Relaxed surfaces of TeGe (P63mc)

Miller indices refer to the conventional cell with roughly a = 4.0 Å, c = 16.6 Å. A slab's termination, or an adsorbate's site, needn't be the most stable one. Unless it was free, the lattice is the bulk crystal's, which may come from another functional.

A (0001) slab (4 Ge and 4 Te atoms), relaxed in r2SCAN+rVV10 with the first 4 atoms held:
8
Lattice="4.0078 0 0 -2.0039 3.4709 0 0 0 27.2169" pbc="T T F"
Ge 0 0 10.449
Te 2.004 1.157 11.931
Te 0 2.314 15.286
Ge 2.004 1.157 16.769
Te 2.004 1.157 7.133
Ge 0 2.314 8.611
Ge 0 0 18.611
Te 0 2.314 20.09
